Ta3Cr7FeAl (P3m1)

This crystal was built from Ta3Mn7FeAl (P3m1; itself a constructed crystal) by replacing Mn by Cr.

Method
Our DFT code relaxed the cell in r2SCAN, with our DFT code's soft PAW datasets, plane waves to 500 eV, Gaussian smearing of 0.1 eV. That geometry also served for the hybrid HSE06 (our DFT code). A copy was also relaxed with PBEsol (our DFT code) and the machine-learned potential SevenNet-0.

Computing times, on virtual CPUs of a shared AMD EPYC server
Method | k-points | One run
r2SCAN (our DFT code) | 8×8×4 | 88 s on 1 CPU
r2SCAN (VASP) | 8×8×4 | not given
PBEsol (our DFT code) | 8×8×4 | 43 s on 1 CPU
r2SCAN (our DFT code, second run) | 8×8×4 | 61 s on 1 CPU
HSE06 (our DFT code) | 8×8×4 | 72 s on 8 CPUs
SevenNet-0 | n/a | under 1 s on 1 CPU
One run is the wall time to compute the 12-atom cell from scratch, at fixed geometry with those k-points, plus any analysis of its bands, orbitals and charges, which differs between methods.

The properties listed below are for a state with no moment on Cr or Fe. HSE06 tends to make a metal's bands too wide and its moments too large, so a GGA is often nearer to measurement. The density of states is a broadened average over interpolated bands, and can be 20% or more from the value at the Fermi level itself.

Structure
data_Ta3Cr7FeAl
_symmetry_space_group_name_H-M 'P3m1'
_symmetry_Int_Tables_number 156
_cell_length_a 4.795
_cell_length_b 4.795
_cell_length_c 7.968
_cell_angle_alpha 90
_cell_angle_beta 90
_cell_angle_gamma 120
loop_
_atom_site_label
_atom_site_fract_x
_atom_site_fract_y
_atom_site_fract_z
Al1 0.3333 0.6667 0.8778
Cr1 0.6667 0.3333 0.4407
Cr2 0.0092 0.5046 0.1893
Cr3 0.3281 0.164 0.6933
Fe1 0.6667 0.3333 0.9405
Ta1 0 0 0.9974
Ta2 0 0 0.3784
Ta3 0.3333 0.6667 0.5073

Stability
At 0 K, SevenNet-0 finds no imaginary vibration in a supercell of 48 atoms. In r2SCAN it is unstable against its elements.

Properties
Property | r2SCAN | HSE06 | PBEsol | SevenNet-0
Formation energy (eV/atom) | 0.075 | n/a | −0.133 | −0.223
Volume per atom (Å³) | 13.22 | n/a | 13.04 | 13.50
Bulk modulus (GPa) | n/a | n/a | n/a | 228
Density of states within 0.4 eV of E_F (states/eV per atom) | 0.83 | 0.58 | 0.90 | n/a

It has no band gap in r2SCAN, and the states at the Fermi level are mainly Cr d. It has none in HSE06 either.